Relaxed structures: Cmcm NbB(001) on P-1 Ca2V2O7(001)

3 cells of NbB(001) on 1 of Ca2V2O7(001), with [3-10] along [100]; the film is strained by +5.0% and +0.9% in the plane and −1.3% along its normal. The learned potential PET-MAD placed the film on the substrate, for up to three pairs of terminations. DFT then relaxed up to 6 Å on each side of the interface, with the rest of the substrate held and the rest of the film rigid, and the same atoms of each slab alone.

The interface (24 B, 12 Ca, 24 Nb, 42 O and 12 V atoms), relaxed in r2SCAN+rVV10:
114
Lattice="6.6486 0 0 0.8379 6.8643 0 0 0 44.8" pbc="T T F"
O 3.569 1.613 7.214
O 0.519 1.818 7.742
O 5.007 3.964 7.824
O 6.789 6.246 7.992
Ca 4.532 6.264 8.053
V 4.084 2.631 8.409
Ca 0.667 4.024 8.393
V 6.723 0.667 8.797
O 2.492 6.526 9.027
O 2.723 3.261 9.25
O 5.067 1.524 9.425
O 4.552 5.775 10.317
O 6.795 4.028 10.597
O 0.489 0.94 10.657
V 2.813 6.795 10.853
V 5.509 4.818 11.384
Ca 2.18 3.286 11.546
O 2.939 1.102 11.563
Ca 5.206 1.323 11.922
O 2.341 5.623 11.923
O 4.545 3.616 12.159
O 6.145 5.851 12.55
O 0.357 1.449 13.52
O 1.939 3.68 13.919
O 4.129 1.684 14.106
Ca 1.303 5.969 14.105
Ca 4.337 4.003 14.52
O 3.559 6.172 14.519
V 0.982 2.476 14.716
V 3.64 0.539 15.204
O 6.014 6.369 15.355
O 6.347 3.243 15.533
O 1.978 1.535 15.789
O 1.446 5.657 16.562
O 3.726 3.948 16.819
O 4.059 0.823 16.996
V 6.434 6.652 17.147
V 2.442 4.715 17.635
O 6.514 1.019 17.832
Ca 5.736 3.188 17.831
Ca 2.121 1.222 18.246
O 5.944 5.507 18.245
O 1.485 3.511 18.431
O 3.067 5.742 18.831
O 3.928 1.34 19.801
O 5.516 3.577 20.214
O 1.116 1.525 20.445
Ca 4.963 5.902 20.386
Ca 1.287 3.862 20.736
V 4.545 2.367 20.991
O 7.176 6.003 21.011
V 0.73 0.357 21.563
O 3.08 6.204 21.701
O 3.264 3.12 21.849
O 5.45 1.379 22.046
O 0.519 3.694 22.924
O 5.037 5.612 23.205
O 1.013 0.804 23.353
V 3.223 6.358 23.564
V 5.937 4.275 23.892
Ca 2.456 2.845 24.003
Ca 5.496 0.599 24.196
O 2.496 5.148 24.493
O 5.037 2.933 24.626
O 3.227 0.765 24.67
O 6.687 4.959 25.292
Nb 5.839 3.167 26.598
Nb 1.749 5.247 26.578
Nb 3.328 0.755 26.692
B 1.55 2.924 26.835
B 5.613 0.762 26.866
B 4.045 5.273 26.912
Nb 0.806 1.175 28.183
Nb 3.347 3.469 28.212
Nb 5.834 5.769 28.228
B 4.992 1.476 28.302
B 0.875 3.724 28.28
B 3.349 6.027 28.312
B 5.712 0.663 29.839
Nb 3.283 0.856 29.819
B 1.568 2.937 29.829
Nb 5.792 3.15 29.805
B 4.064 5.231 29.845
Nb 1.632 5.434 29.799
Nb 0.827 1.198 31.371
B 5.055 1.407 31.388
Nb 3.325 3.488 31.373
B 0.902 3.693 31.382
Nb 5.819 5.779 31.376
B 3.393 5.977 31.393
B 5.718 0.655 32.939
Nb 3.283 0.876 32.938
B 1.565 2.943 32.939
Nb 5.778 3.164 32.938
B 4.06 5.231 32.939
Nb 1.625 5.452 32.938
Nb 0.837 1.188 34.512
B 5.052 1.405 34.495
Nb 3.332 3.476 34.512
B 0.899 3.693 34.495
Nb 5.828 5.764 34.512
B 3.394 5.981 34.495
B 5.745 0.623 36.035
B 1.592 2.911 36.035
B 4.087 5.199 36.035
Nb 3.279 0.888 36.123
Nb 5.775 3.176 36.123
Nb 1.622 5.465 36.123
B 5.129 1.324 37.524
B 0.975 3.612 37.524
B 3.471 5.901 37.524
Nb 0.779 1.267 37.581
Nb 3.274 3.555 37.581
Nb 5.77 5.843 37.581

The strained slab of Cmcm NbB(001) alone (24 B and 24 Nb atoms), relaxed in r2SCAN+rVV10:
48
Lattice="6.6486 0 0 0.8379 6.8643 0 0 0 24" pbc="T T F"
Nb 3.419 0.778 6.622
Nb 5.915 3.066 6.622
Nb 1.761 5.354 6.622
B 5.715 0.716 6.66
B 1.562 3.004 6.66
B 4.058 5.292 6.66
Nb 0.917 1.159 8.039
Nb 3.413 3.447 8.039
Nb 5.908 5.735 8.039
B 5.091 1.421 8.149
B 0.938 3.709 8.149
B 3.433 5.997 8.149
B 5.794 0.633 9.667
Nb 3.367 0.832 9.656
B 1.641 2.921 9.667
Nb 5.863 3.12 9.656
B 4.136 5.209 9.667
Nb 1.71 5.409 9.656
Nb 0.902 1.178 11.21
B 5.131 1.378 11.232
Nb 3.397 3.466 11.21
B 0.978 3.667 11.232
Nb 5.893 5.754 11.21
B 3.474 5.955 11.232
B 5.794 0.631 12.778
Nb 3.359 0.852 12.778
B 1.641 2.919 12.778
Nb 5.854 3.14 12.778
B 4.136 5.207 12.778
Nb 1.701 5.428 12.778
B 5.128 1.38 14.335
B 0.975 3.668 14.335
B 3.47 5.956 14.335
Nb 0.913 1.163 14.352
Nb 3.408 3.451 14.352
Nb 5.904 5.739 14.352
B 5.821 0.598 15.874
B 1.668 2.886 15.874
B 4.163 5.174 15.874
Nb 3.355 0.864 15.962
Nb 5.851 3.152 15.962
Nb 1.698 5.44 15.962
Nb 0.855 1.243 17.421
B 5.205 1.3 17.363
Nb 3.35 3.531 17.421
B 1.051 3.588 17.363
Nb 5.846 5.819 17.421
B 3.547 5.876 17.363

The interface (24 B, 12 Ca, 24 Nb, 42 O and 12 V atoms), relaxed in r2SCAN+rVV10:
114
Lattice="6.6486 0 0 0.8379 6.8643 0 0 0 44.8" pbc="T T F"
O 1.337 0.09 6.697
O 4.579 5.498 7.378
V 3.209 6.657 7.883
O 6.662 3.547 8.138
O 3.062 1.297 8.446
V 5.536 4.713 8.615
Ca 2.183 3.4 8.876
O 2.379 5.762 9.082
Ca 5.218 1.491 9.19
O 4.451 3.724 9.517
O 6.191 5.923 9.606
O 0.417 1.528 10.665
O 1.947 3.742 11.188
Ca 1.336 6.041 11.181
O 4.137 1.696 11.287
O 3.569 6.208 11.72
Ca 4.319 4.03 11.796
V 0.998 2.507 11.926
V 3.663 0.553 12.388
O 6.032 6.394 12.533
O 6.347 3.243 12.728
O 1.978 1.535 12.984
O 1.446 5.657 13.757
O 3.726 3.948 14.014
O 4.059 0.823 14.191
V 6.434 6.652 14.342
V 2.442 4.715 14.83
O 6.514 1.019 15.027
Ca 5.736 3.188 15.026
Ca 2.121 1.222 15.441
O 5.944 5.507 15.44
O 1.485 3.511 15.627
O 3.067 5.742 16.026
O 3.928 1.34 16.996
O 5.51 3.571 17.395
O 1.051 1.575 17.582
Ca 4.874 5.86 17.58
Ca 1.259 3.894 17.995
O 7.129 6.063 17.995
V 4.552 2.367 18.191
V 0.561 0.43 18.68
O 2.935 6.26 18.831
O 3.268 3.134 19.008
O 5.548 1.426 19.265
O 5.016 5.548 20.038
O 0.57 3.805 20.271
O 0.977 0.678 20.481
V 3.338 6.461 20.647
V 5.943 4.528 21.112
Ca 2.51 2.958 21.258
O 3.344 0.832 21.465
Ca 5.581 0.965 21.507
O 2.813 5.287 21.711
O 4.95 3.281 21.822
O 6.566 5.517 22.343
O 0.383 1.387 23.176
O 2.321 3.326 23.652
Ca 1.839 5.849 23.786
Ca 4.567 3.631 24.067
V 1.098 2.322 24.391
O 4.209 5.842 24.513
O 6.605 3.424 25.077
O 4.332 1.632 25.228
O 1.571 1.076 25.485
V 5.298 6.735 25.496
O 6.963 6.019 25.617
Nb 6.573 4.344 27.06
Nb 2.121 6.728 27.134
Nb 3.95 2.106 27.207
B 2.167 4.245 27.345
B 4.528 6.594 27.361
B 6.261 1.986 27.47
Nb 3.9 4.78 28.701
Nb 5.567 0.218 28.756
B 3.057 0.496 28.781
Nb 1.403 2.495 28.762
B 5.582 2.807 28.827
B 1.445 5.021 28.796
Nb 3.861 2.184 30.333
B 2.135 4.259 30.343
Nb 6.354 4.472 30.318
B 4.62 6.547 30.34
Nb 2.194 6.743 30.316
B 6.279 1.977 30.364
Nb 5.547 0.227 31.891
B 3.121 0.434 31.897
Nb 1.397 2.521 31.892
B 5.623 2.726 31.908
Nb 3.887 4.808 31.886
B 1.464 5.015 31.898
B 6.284 1.973 33.454
Nb 3.848 2.193 33.454
B 2.131 4.261 33.454
Nb 6.344 4.481 33.454
B 4.626 6.549 33.454
Nb 2.191 6.77 33.454
Nb 5.555 0.217 35.028
B 3.122 0.434 35.011
Nb 1.402 2.505 35.028
B 5.618 2.722 35.011
Nb 3.898 4.793 35.028
B 1.464 5.01 35.011
B 6.311 1.94 36.55
Nb 3.845 2.206 36.638
B 2.157 4.228 36.55
Nb 6.34 4.494 36.638
B 4.653 6.516 36.55
Nb 2.187 6.782 36.638
B 3.199 0.354 38.039
B 5.694 2.642 38.039
B 1.541 4.93 38.039
Nb 5.498 0.296 38.097
Nb 1.344 2.584 38.097
Nb 3.84 4.872 38.097
